Relaxed structures: Fm-3m Pd(111) on Fm-3m HfO2(111)

7 cells of Pd(111) on 4 of HfO2(111), with [12-3] along [10-1]; the film is strained by −2.3% and −2.3% in the plane and +2.5% along its normal. The learned potential PET-MAD placed the film on the substrate, for up to three pairs of terminations. DFT then relaxed up to 6 Å on each side of the interface, with the rest of the substrate held and the rest of the film rigid, and the same atoms of each slab alone.

The interface (Hf28O56Pd42), relaxed in r2SCAN+rVV10:
126
Lattice="7.1247 0 0 -3.5624 6.1702 0 0 0 46.08" pbc="T T F"
O 0.002 2.056 6.757
O 3.564 2.056 6.757
O -1.779 5.141 6.757
O 1.783 5.141 6.757
Hf 1.778 3.079 7.555
Hf 5.341 3.079 7.555
Hf -0.003 6.164 7.555
Hf 3.559 6.164 7.555
O 1.782 1.027 8.288
O 5.344 1.027 8.288
O 0.001 4.112 8.288
O 3.563 4.112 8.288
O 1.781 3.083 9.689
O 5.344 3.083 9.689
O 0 6.168 9.689
O 3.562 6.168 9.689
Hf 1.775 1.026 10.431
Hf 5.337 1.026 10.431
Hf -0.006 4.111 10.431
Hf 3.556 4.111 10.431
O 0 2.055 11.159
O 3.562 2.055 11.159
O -1.782 5.14 11.159
O 1.781 5.14 11.159
O 1.781 1.028 12.627
O 5.343 1.028 12.627
O 0 4.114 12.627
O 3.562 4.114 12.627
Hf 0 2.057 13.354
Hf 3.562 2.057 13.354
Hf -1.781 5.142 13.354
Hf 1.781 5.142 13.354
O 0 0 14.081
O 3.562 0 14.081
O -1.781 3.085 14.081
O 1.781 3.085 14.081
O 0 2.057 15.535
O 3.562 2.057 15.535
O -1.781 5.142 15.535
O 1.781 5.142 15.535
Hf 0 0 16.262
Hf 3.562 0 16.262
Hf -1.781 3.085 16.262
Hf 1.781 3.085 16.262
O 1.781 1.028 16.989
O 5.343 1.028 16.989
O 0 4.114 16.989
O 3.562 4.114 16.989
O 0 0 18.444
O 3.562 0 18.444
O -1.781 3.085 18.444
O 1.781 3.085 18.444
Hf 1.781 1.028 19.171
Hf 5.343 1.028 19.171
Hf 0 4.114 19.171
Hf 3.562 4.114 19.171
O 0 2.057 19.898
O 3.562 2.057 19.898
O -1.781 5.142 19.898
O 1.781 5.142 19.898
O 5.344 1.027 21.278
O 1.781 0.907 21.405
O -0.105 4.175 21.407
O 3.667 4.177 21.406
Hf 0.01 2.066 22.104
Hf 3.549 2.062 22.104
Hf -1.781 5.143 22.06
Hf 1.784 5.129 22.105
O 1.782 3.084 22.432
O 3.715 0.085 22.932
O 6.978 0.093 22.934
O 5.337 2.91 22.929
O -1.78 5.139 24.132
O 0.21 2.21 24.353
O 3.33 2.171 24.355
O 1.8 4.883 24.351
Hf 3.543 0.016 24.985
Hf -1.759 3.093 24.982
Hf 3.556 6.145 24.985
Hf 1.78 3.086 25.376
O 5.344 1.027 25.464
O 1.74 0.805 25.881
O 3.776 4.196 25.884
O -0.176 4.262 25.888
Pd 1.286 0.47 27.953
Pd 3.835 1.334 27.971
Pd -0.768 2.187 27.977
Pd 1.78 3.088 28.013
Pd 4.294 3.971 27.956
Pd -0.243 4.826 27.957
Pd 2.273 5.746 27.978
Pd 2.811 0.14 30.255
Pd 5.34 1.035 30.316
Pd 0.758 1.909 30.312
Pd 3.312 2.798 30.312
Pd -1.29 3.672 30.259
Pd 1.268 4.564 30.313
Pd 3.819 5.459 30.259
Pd -0.254 0.739 32.602
Pd 2.292 1.623 32.584
Pd 4.84 2.512 32.601
Pd 0.251 3.39 32.586
Pd 2.802 4.274 32.586
Pd -1.782 5.153 32.56
Pd 0.758 6.035 32.6
Pd 1.278 0.455 34.888
Pd 3.823 1.336 34.888
Pd -0.757 2.218 34.888
Pd 1.787 3.099 34.888
Pd 4.332 3.98 34.888
Pd -0.248 4.862 34.888
Pd 2.296 5.743 34.888
Pd 2.806 0.157 37.169
Pd 5.351 1.038 37.169
Pd 0.77 1.92 37.169
Pd 3.315 2.801 37.169
Pd -1.265 3.683 37.169
Pd 1.279 4.564 37.169
Pd 3.824 5.446 37.169
Pd -0.247 0.747 39.479
Pd 2.298 1.628 39.479
Pd 4.842 2.51 39.479
Pd 0.262 3.391 39.479
Pd 2.807 4.273 39.479
Pd -1.773 5.154 39.479
Pd 0.771 6.036 39.479

The strained slab of Fm-3m Pd(111) alone (Pd42), relaxed in r2SCAN+rVV10:
42
Lattice="7.1247 0 0 -3.5624 6.1702 0 0 0 25.6" pbc="T T F"
Pd 1.27 0.437 7.046
Pd 3.815 1.318 7.048
Pd -0.766 2.2 7.047
Pd 1.779 3.081 7.048
Pd 4.324 3.963 7.045
Pd -0.257 4.844 7.046
Pd 2.288 5.726 7.048
Pd 2.792 0.144 9.353
Pd 5.336 1.026 9.354
Pd 0.756 1.907 9.353
Pd 3.3 2.789 9.354
Pd -1.28 3.67 9.352
Pd 1.264 4.552 9.354
Pd 3.809 5.433 9.353
Pd -0.261 0.735 11.646
Pd 2.284 1.616 11.646
Pd 4.829 2.498 11.646
Pd 0.248 3.379 11.646
Pd 2.793 4.261 11.646
Pd -1.788 5.142 11.645
Pd 0.757 6.024 11.646
Pd 1.273 0.443 13.938
Pd 3.818 1.324 13.938
Pd -0.762 2.206 13.938
Pd 1.782 3.087 13.938
Pd 4.327 3.969 13.938
Pd -0.254 4.85 13.938
Pd 2.291 5.731 13.938
Pd 2.801 0.145 16.22
Pd 5.345 1.026 16.22
Pd 0.765 1.908 16.22
Pd 3.31 2.789 16.22
Pd -1.27 3.671 16.22
Pd 1.274 4.552 16.22
Pd 3.819 5.434 16.22
Pd -0.252 0.735 18.53
Pd 2.293 1.617 18.53
Pd 4.837 2.498 18.53
Pd 0.257 3.379 18.53
Pd 2.802 4.261 18.53
Pd -1.779 5.142 18.53
Pd 0.766 6.024 18.53
